Relaxed structures from a DFT study of Cu on Ge's site at the 90° Shockley partial in Ge (Fd-3m)

They can include metastable forms and reference structures, such as a clean host or a free molecule. Learned potentials proposed many of the starting structures, and made any amorphous part.

The defect in the dipole's cell (CuGe575, charge +1), relaxed in r2SCAN:
576
Lattice="19.6782 -19.7375 0.0104 21.9969 19.7375 -0.0297 0 0 16.0607" pbc="T T T"
Ge 20.502 -16.857 0.013
Ge 22.787 -16.023 0.012
Ge 15.728 -13.576 0.007
Ge 22.69 -13.561 0.007
Ge 18.046 -12.744 0.009
Ge 24.971 -12.696 0.004
Ge 11.008 -10.313 0.013
Ge 18.014 -10.274 0.006
Ge 24.941 -10.251 0
Ge 20.335 -9.455 0.004
Ge 20.368 -6.988 0.006
Ge 8.616 -6.152 0.008
Ge 15.726 -6.164 0
Ge 22.692 -6.165 0
Ge 29.565 -6.194 0.009
Ge 29.603 -3.753 0.012
Ge 15.83 -3.692 0.003
Ge 22.803 -3.699 0.004
Ge 36.275 -3.735 0.007
Ge 3.832 -2.882 0.021
Ge 18.201 -2.879 0.001
Ge 25.135 -2.88 -0.007
Ge 18.523 -0.424 0.01
Ge 1.133 0.411 0.03
Ge 20.859 0.416 -0.01
Ge 35.518 2.805 -0.012
Ge 7.676 2.919 -0.005
Ge 21.158 2.872 0.002
Ge 14.36 3.024 0.016
Ge 30.655 3.525 0.025
Ge 23.507 3.695 -0.001
Ge 37.82 3.694 -0.016
Ge 16.661 3.773 0.003
Ge 30.664 6.045 0.013
Ge 16.721 6.213 0.006
Ge 23.617 6.16 -0.001
Ge 33.001 6.915 -0.012
Ge 19.027 7.013 -0.001
Ge 25.96 6.963 0
Ge 25.988 9.435 -0.003
Ge 12.156 9.474 -0.015
Ge 19.046 9.466 0.003
Ge 28.322 10.247 0.007
Ge 14.452 10.287 0.021
Ge 21.353 10.283 -0.006
Ge 21.314 12.745 -0.007
Ge 28.295 12.729 -0.005
Ge 16.702 13.557 -0.002
Ge 23.623 13.561 -0.01
Ge 23.522 16.024 -0.011
Ge 18.877 16.841 -0.01
Ge 31.798 -2.731 0.101
Ge 3.498 -0.416 0.082
Ge 7.955 0.448 0.072
Ge 14.414 12.727 0.055
Ge 13.927 0.645 0.275
Cu 32.498 -0.521 0.671
Ge 11.606 0.651 1.305
Ge 34.654 -0.459 1.821
Ge 11.045 3.005 1.841
Ge 12.197 -6.091 1.942
Ge 12.233 -3.584 1.875
Ge 24.351 0.396 1.936
Ge 8.718 7.076 1.937
Ge 17.037 -16.856 2.016
Ge 19.336 -16.022 2.021
Ge 19.227 -13.561 2.015
Ge 26.125 -13.522 1.997
Ge 14.502 -12.805 2.014
Ge 21.531 -12.738 2.012
Ge 14.498 -10.308 2.007
Ge 21.495 -10.276 2.009
Ge 28.377 -10.236 1.98
Ge 9.841 -9.45 2.021
Ge 16.834 -9.469 2.016
Ge 30.691 -9.471 2
Ge 23.798 -9.444 2.009
Ge 16.869 -6.987 2.02
Ge 23.826 -6.99 2.009
Ge 30.685 -7.047 2.005
Ge 9.845 -6.938 2.01
Ge 19.212 -6.172 2.014
Ge 26.135 -6.175 2
Ge 5.036 -3.694 2.034
Ge 19.323 -3.701 2.021
Ge 26.221 -3.724 2.009
Ge 21.67 -2.876 2.007
Ge 28.529 -2.935 2.03
Ge 35.158 -2.876 2.015
Ge 7.359 -2.832 2.042
Ge 14.675 -2.818 1.987
Ge 28.908 -0.493 1.98
Ge 21.974 -0.419 1.991
Ge 17.49 0.425 2.038
Ge 39.365 0.416 1.987
Ge 4.267 2.886 2.013
Ge 17.72 2.885 2.015
Ge 24.669 2.852 1.994
Ge 34.191 3.506 1.994
Ge 27.066 3.627 1.986
Ge 20.042 3.706 2.009
Ge 6.514 3.769 1.979
Ge 13.274 3.905 1.996
Ge 34.162 6.031 1.991
Ge 27.137 6.111 1.995
Ge 20.149 6.168 2.007
Ge 13.299 6.311 2.009
Ge 29.502 6.895 2.028
Ge 22.47 6.991 2.003
Ge 15.607 7.051 2.012
Ge 29.514 9.406 2.01
Ge 15.605 9.483 2.021
Ge 22.503 9.457 2.004
Ge 17.901 10.297 2.007
Ge 24.826 10.273 2.001
Ge 17.855 12.746 2.004
Ge 24.799 12.743 2
Ge 20.15 13.562 2.001
Ge 27.121 13.572 2.001
Ge 20.041 16.016 1.993
Ge 22.329 16.847 1.992
Ge 22.015 19.312 1.999
Ge 32.948 -6.167 2.068
Ge 32.873 -3.71 2.082
Ge 15.177 -0.385 2.085
Ge 4.675 0.432 2.087
Ge 31.775 2.625 2.066
Ge 7.088 -0.359 2.196
Ge 31.265 0.139 2.518
Ge 11.743 -0.358 3.606
Ge 35.812 0.373 3.847
Ge 11.13 -2.768 3.909
Ge 27.696 0.353 3.927
Ge 9.892 3.858 3.862
Ge 9.873 6.284 3.921
Ge 20.509 -16.853 4.029
Ge 22.793 -16.016 4.03
Ge 15.729 -13.58 4.018
Ge 22.686 -13.561 4.021
Ge 18.047 -12.751 4.02
Ge 24.976 -12.73 4.015
Ge 11.004 -10.319 4.024
Ge 18.017 -10.282 4.019
Ge 24.934 -10.283 4.013
Ge 20.337 -9.462 4.016
Ge 27.228 -9.463 3.996
Ge 13.331 -9.44 4.005
Ge 20.37 -6.996 4.017
Ge 27.23 -7.034 4.009
Ge 13.347 -6.933 3.984
Ge 29.54 -6.295 4.012
Ge 22.688 -6.168 4.014
Ge 8.685 -6.065 4.028
Ge 15.707 -6.135 4.024
Ge 29.553 -3.89 4.028
Ge 15.784 -3.651 4.034
Ge 22.793 -3.707 4.015
Ge 36.292 -3.735 4.008
Ge 8.672 -3.542 4.022
Ge 3.805 -2.891 4.031
Ge 18.176 -2.864 4.028
Ge 25.113 -2.889 4.008
Ge 3.479 -0.425 4.035
Ge 25.369 -0.435 3.981
Ge 38.201 -0.427 3.958
Ge 1.151 0.419 4.012
Ge 20.872 0.414 4.031
Ge 28.178 2.785 4.031
Ge 35.504 2.832 3.992
Ge 14.295 2.912 3.98
Ge 21.168 2.872 4.014
Ge 7.625 3.018 4.013
Ge 16.605 3.718 4.015
Ge 23.518 3.692 3.998
Ge 37.819 3.691 3.99
Ge 16.698 6.176 4.017
Ge 23.627 6.163 4.005
Ge 32.999 6.906 4.003
Ge 19.009 6.99 4.01
Ge 25.974 6.969 3.997
Ge 12.161 7.083 4.012
Ge 19.035 9.447 4.008
Ge 12.15 9.504 4.018
Ge 26.007 9.451 4.002
Ge 14.455 10.289 4.024
Ge 21.342 10.271 4.01
Ge 28.346 10.281 4.007
Ge 14.424 12.723 4.04
Ge 21.306 12.733 4.007
Ge 28.342 12.78 4.002
Ge 16.708 13.556 4.015
Ge 23.613 13.551 4.004
Ge 23.502 16.012 3.999
Ge 18.882 16.851 3.995
Ge 18.5 -0.408 4.087
Ge 14.035 0.448 4.064
Ge 30.634 3.492 4.096
Ge 30.658 6.025 4.055
Ge 31.778 -2.977 4.184
Ge 8.054 0.629 4.298
Ge 31.195 -0.652 4.849
Ge 10.364 0.64 5.341
Ge 28.874 -0.648 5.799
Ge 10.926 2.984 5.87
Ge 17.02 -16.863 6.034
Ge 19.324 -16.032 6.037
Ge 19.219 -13.569 6.033
Ge 26.122 -13.51 6.037
Ge 14.55 -12.747 6.025
Ge 21.525 -12.747 6.03
Ge 14.522 -10.268 6.012
Ge 21.485 -10.286 6.028
Ge 28.383 -10.254 5.999
Ge 9.838 -9.456 6.032
Ge 16.853 -9.451 6.023
Ge 23.788 -9.462 6.019
Ge 30.684 -9.452 6.035
Ge 16.884 -6.98 6.022
Ge 23.806 -7.011 6.024
Ge 30.677 -7.03 6.042
Ge 9.843 -6.949 6.032
Ge 19.224 -6.169 6.022
Ge 26.111 -6.209 6.016
Ge 12.19 -6.098 6.007
Ge 26.164 -3.773 6.024
Ge 5.019 -3.716 6.027
Ge 19.335 -3.704 6.025
Ge 12.219 -3.593 5.984
Ge 28.463 -3.03 6.013
Ge 21.68 -2.875 6.021
Ge 35.171 -2.91 6.024
Ge 7.323 -2.827 6.018
Ge 21.987 -0.419 6.032
Ge 34.912 -0.44 5.952
Ge 24.323 0.417 6.005
Ge 39.374 0.411 5.956
Ge 4.271 2.898 6.027
Ge 17.705 2.88 6.027
Ge 24.641 2.871 6.019
Ge 13.235 3.749 5.996
Ge 20.037 3.698 6.016
Ge 27.016 3.67 6.01
Ge 34.316 3.664 6.024
Ge 6.524 3.791 6.042
Ge 27.117 6.142 6.015
Ge 34.227 6.137 6.013
Ge 13.268 6.197 6.005
Ge 20.145 6.165 6.018
Ge 29.476 6.931 6.031
Ge 15.571 7.01 6.02
Ge 22.471 6.981 6.013
Ge 8.733 7.05 5.956
Ge 22.502 9.447 6.015
Ge 29.503 9.427 6.017
Ge 15.586 9.456 6.03
Ge 17.893 10.262 6.015
Ge 24.826 10.259 6.011
Ge 17.86 12.709 6.006
Ge 24.793 12.73 6.008
Ge 20.148 13.558 6.012
Ge 27.113 13.553 6.008
Ge 20.046 16.019 6.003
Ge 22.338 16.848 6.007
Ge 22.052 19.32 5.992
Ge 32.977 -6.25 6.078
Ge 32.949 -3.83 6.13
Ge 14.629 -2.816 6.066
Ge 6.81 -0.387 6.126
Ge 4.508 0.428 6.067
Ge 17.318 0.432 6.096
Ge 31.994 2.788 6.128
Ge 14.893 -0.346 6.203
Ge 32.643 0.393 6.475
Ge 10.232 -0.391 7.62
Ge 10.853 -2.806 7.916
Ge 27.911 0.346 7.874
Ge 36.042 0.374 7.939
Ge 9.893 3.843 7.911
Ge 20.507 -16.856 8.046
Ge 22.791 -16.021 8.044
Ge 15.729 -13.569 8.04
Ge 22.693 -13.559 8.038
Ge 18.048 -12.742 8.041
Ge 24.974 -12.694 8.035
Ge 11.006 -10.304 8.044
Ge 18.014 -10.272 8.038
Ge 24.944 -10.248 8.032
Ge 13.341 -9.46 8.022
Ge 20.335 -9.454 8.035
Ge 27.247 -9.429 8.006
Ge 13.373 -6.971 7.999
Ge 20.366 -6.987 8.037
Ge 27.266 -6.988 8.024
Ge 8.615 -6.151 8.037
Ge 15.725 -6.162 8.031
Ge 22.688 -6.165 8.031
Ge 29.575 -6.185 8.044
Ge 36.316 -3.785 8.01
Ge 8.53 -3.674 8.028
Ge 15.829 -3.69 8.033
Ge 22.794 -3.699 8.037
Ge 18.198 -2.878 8.031
Ge 25.122 -2.878 8.026
Ge 18.521 -0.422 8.04
Ge 25.499 -0.429 7.967
Ge 38.349 -0.431 7.992
Ge 20.856 0.418 8.018
Ge 28.205 2.81 7.987
Ge 35.521 2.814 8.035
Ge 7.676 2.917 8.025
Ge 21.154 2.875 8.031
Ge 14.361 3.024 8.045
Ge 23.502 3.698 8.026
Ge 37.825 3.701 8.025
Ge 16.661 3.777 8.031
Ge 30.649 6.079 8.036
Ge 16.719 6.218 8.032
Ge 23.614 6.162 8.027
Ge 9.866 6.266 7.965
Ge 32.997 6.928 8.017
Ge 12.165 7.044 8.007
Ge 19.028 7.013 8.026
Ge 25.958 6.965 8.025
Ge 25.987 9.437 8.025
Ge 12.157 9.465 8.014
Ge 19.046 9.464 8.027
Ge 28.322 10.246 8.029
Ge 14.458 10.266 8.047
Ge 21.354 10.281 8.022
Ge 21.315 12.742 8.02
Ge 28.294 12.728 8.021
Ge 16.721 13.516 8.012
Ge 23.624 13.558 8.018
Ge 23.521 16.021 8.016
Ge 18.896 16.836 8.015
Ge 29.607 -3.739 8.055
Ge 3.833 -2.885 8.05
Ge 3.507 -0.418 8.113
Ge 1.15 0.413 8.064
Ge 7.954 0.447 8.102
Ge 30.622 3.579 8.055
Ge 14.43 12.698 8.079
Ge 31.92 -2.97 8.172
Ge 13.929 0.645 8.305
Ge 32.505 -0.636 8.733
Ge 11.608 0.65 9.335
Ge 34.809 -0.633 9.779
Ge 12.233 -3.582 9.906
Ge 11.046 3.003 9.871
Ge 19.229 -13.56 10.046
Ge 26.124 -13.526 10.028
Ge 14.499 -12.802 10.046
Ge 21.533 -12.736 10.043
Ge 14.496 -10.304 10.038
Ge 21.496 -10.274 10.039
Ge 28.374 -10.245 10.011
Ge 16.833 -9.468 10.047
Ge 30.689 -9.487 10.03
Ge 23.799 -9.44 10.039
Ge 30.678 -7.068 10.038
Ge 23.828 -6.985 10.039
Ge 9.844 -6.934 10.041
Ge 19.21 -6.172 10.045
Ge 26.137 -6.167 10.03
Ge 12.197 -6.088 9.973
Ge 26.229 -3.712 10.034
Ge 35.219 -3.025 10.043
Ge 21.663 -2.875 10.039
Ge 14.675 -2.816 10.018
Ge 21.96 -0.416 10.026
Ge 28.8 -0.45 9.991
Ge 24.328 0.407 9.975
Ge 39.387 0.417 10.018
Ge 4.269 2.885 10.044
Ge 17.72 2.889 10.045
Ge 24.658 2.861 10.024
Ge 34.169 3.521 10.03
Ge 27.052 3.642 10.019
Ge 20.042 3.708 10.042
Ge 6.515 3.767 10.01
Ge 13.275 3.902 10.026
Ge 34.156 6.043 10.02
Ge 27.13 6.124 10.026
Ge 20.147 6.171 10.039
Ge 13.3 6.309 10.04
Ge 15.608 7.049 10.044
Ge 22.471 6.991 10.035
Ge 8.717 7.069 9.967
Ge 29.509 9.42 10.039
Ge 22.502 9.457 10.035
Ge 17.906 10.287 10.037
Ge 24.827 10.271 10.032
Ge 17.862 12.733 10.037
Ge 24.798 12.742 10.032
Ge 20.155 13.556 10.031
Ge 27.121 13.568 10.031
Ge 20.047 16.01 10.026
Ge 22.334 16.843 10.023
Ge 22.03 19.309 10.028
Ge 17.044 -16.857 10.051
Ge 19.341 -16.02 10.053
Ge 9.839 -9.444 10.053
Ge 16.868 -6.986 10.051
Ge 32.968 -6.272 10.122
Ge 5.035 -3.697 10.065
Ge 19.318 -3.701 10.052
Ge 28.542 -2.911 10.069
Ge 7.358 -2.833 10.073
Ge 15.179 -0.383 10.117
Ge 4.678 0.43 10.12
Ge 17.493 0.428 10.071
Ge 31.704 2.761 10.132
Ge 29.491 6.917 10.059
Ge 15.608 9.48 10.058
Ge 32.946 -3.853 10.179
Ge 7.09 -0.36 10.228
Ge 31.093 0.356 10.43
Ge 11.743 -0.358 11.638
Ge 11.13 -2.768 11.94
Ge 35.792 0.35 11.868
Ge 9.893 3.856 11.893
Ge 15.722 -13.59 12.048
Ge 24.976 -12.73 12.045
Ge 18.014 -10.287 12.049
Ge 24.934 -10.283 12.043
Ge 20.335 -9.463 12.046
Ge 27.228 -9.463 12.025
Ge 13.331 -9.437 12.037
Ge 20.369 -6.997 12.047
Ge 27.229 -7.034 12.037
Ge 13.348 -6.931 12.015
Ge 29.538 -6.296 12.039
Ge 22.687 -6.167 12.043
Ge 22.793 -3.705 12.041
Ge 25.112 -2.882 12.033
Ge 25.356 -0.424 12.017
Ge 38.193 -0.435 11.963
Ge 1.152 0.417 12.046
Ge 27.673 0.374 11.98
Ge 35.484 2.815 12.011
Ge 14.295 2.913 12.012
Ge 21.169 2.874 12.047
Ge 7.626 3.017 12.044
Ge 16.606 3.719 12.048
Ge 23.52 3.694 12.037
Ge 37.805 3.679 12.016
Ge 23.627 6.164 12.039
Ge 9.873 6.28 11.952
Ge 32.995 6.913 12.039
Ge 19.009 6.993 12.045
Ge 25.974 6.971 12.035
Ge 12.162 7.078 12.044
Ge 12.151 9.498 12.049
Ge 19.034 9.45 12.048
Ge 26.006 9.452 12.036
Ge 21.343 10.271 12.043
Ge 28.346 10.281 12.043
Ge 21.304 12.732 12.042
Ge 28.341 12.781 12.036
Ge 23.612 13.549 12.037
Ge 23.501 16.01 12.033
Ge 18.893 16.846 12.032
Ge 20.513 -16.854 12.059
Ge 22.794 -16.016 12.06
Ge 22.687 -13.561 12.051
Ge 18.042 -12.756 12.05
Ge 11.005 -10.314 12.055
Ge 8.685 -6.064 12.061
Ge 15.708 -6.134 12.056
Ge 29.566 -3.891 12.055
Ge 36.319 -3.769 12.083
Ge 15.784 -3.65 12.066
Ge 8.672 -3.541 12.054
Ge 3.804 -2.893 12.063
Ge 18.176 -2.863 12.06
Ge 3.479 -0.426 12.068
Ge 18.501 -0.406 12.121
Ge 14.036 0.449 12.096
Ge 20.874 0.415 12.071
Ge 28.169 2.809 12.061
Ge 30.642 6.072 12.099
Ge 16.699 6.177 12.052
Ge 14.461 10.27 12.074
Ge 14.435 12.697 12.112
Ge 16.717 13.53 12.055
Ge 31.797 -2.991 12.19
Ge 30.609 3.571 12.169
Ge 8.055 0.627 12.33
Ge 31.279 -0.627 12.714
Ge 10.364 0.64 13.373
Ge 28.952 -0.644 13.779
Ge 10.926 2.984 13.902
Ge 14.518 -10.277 14.041
Ge 28.383 -10.251 14.029
Ge 23.788 -9.46 14.049
Ge 26.112 -6.202 14.042
Ge 12.19 -6.098 14.039
Ge 26.173 -3.763 14.042
Ge 12.219 -3.593 14.015
Ge 28.472 -3.019 14.033
Ge 34.903 -0.45 13.972
Ge 39.344 0.404 13.984
Ge 13.235 3.749 14.028
Ge 20.038 3.699 14.05
Ge 34.217 6.112 14.04
Ge 13.267 6.197 14.038
Ge 22.472 6.981 14.047
Ge 8.733 7.051 13.985
Ge 22.502 9.448 14.049
Ge 24.826 10.26 14.045
Ge 24.793 12.73 14.042
Ge 20.145 13.56 14.047
Ge 27.113 13.553 14.042
Ge 20.044 16.02 14.047
Ge 22.335 16.848 14.042
Ge 22.033 19.317 14.017
Ge 17.015 -16.869 14.057
Ge 19.32 -16.036 14.062
Ge 19.217 -13.572 14.061
Ge 26.122 -13.509 14.067
Ge 14.54 -12.76 14.054
Ge 21.522 -12.748 14.06
Ge 21.484 -10.287 14.057
Ge 9.839 -9.456 14.066
Ge 16.85 -9.456 14.053
Ge 30.685 -9.45 14.062
Ge 16.884 -6.983 14.052
Ge 23.808 -7.009 14.052
Ge 30.678 -7.026 14.071
Ge 9.844 -6.949 14.064
Ge 19.224 -6.17 14.053
Ge 32.965 -6.209 14.124
Ge 5.019 -3.715 14.06
Ge 19.337 -3.705 14.055
Ge 21.684 -2.875 14.052
Ge 35.145 -2.91 14.055
Ge 7.322 -2.827 14.05
Ge 14.629 -2.816 14.098
Ge 21.997 -0.42 14.07
Ge 4.506 0.428 14.099
Ge 17.318 0.431 14.128
Ge 24.339 0.413 14.057
Ge 31.972 2.711 14.133
Ge 4.272 2.898 14.058
Ge 17.706 2.879 14.06
Ge 24.647 2.869 14.055
Ge 34.285 3.629 14.051
Ge 27.023 3.668 14.057
Ge 6.524 3.791 14.072
Ge 27.12 6.141 14.054
Ge 20.146 6.165 14.052
Ge 29.476 6.939 14.084
Ge 15.573 7.006 14.059
Ge 29.503 9.432 14.06
Ge 15.588 9.45 14.078
Ge 17.89 10.268 14.057
Ge 17.854 12.718 14.063
Ge 32.891 -3.774 14.208
Ge 6.809 -0.387 14.159
Ge 14.893 -0.346 14.235
Ge 32.625 0.283 14.508
Ge 10.232 -0.391 15.651
Ge 10.853 -2.806 15.947
Ge 28.005 0.314 15.907
Ge 9.893 3.846 15.941
Ge 27.242 -9.432 16.034
Ge 13.374 -6.974 16.029
Ge 27.259 -6.992 16.05
Ge 25.559 -0.438 16.001
Ge 38.312 -0.433 16.025
Ge 35.992 0.362 15.998
Ge 28.232 2.787 16.023
Ge 9.865 6.269 15.996
Ge 12.164 7.05 16.039
Ge 13.342 -9.465 16.052
Ge 8.531 -3.674 16.059
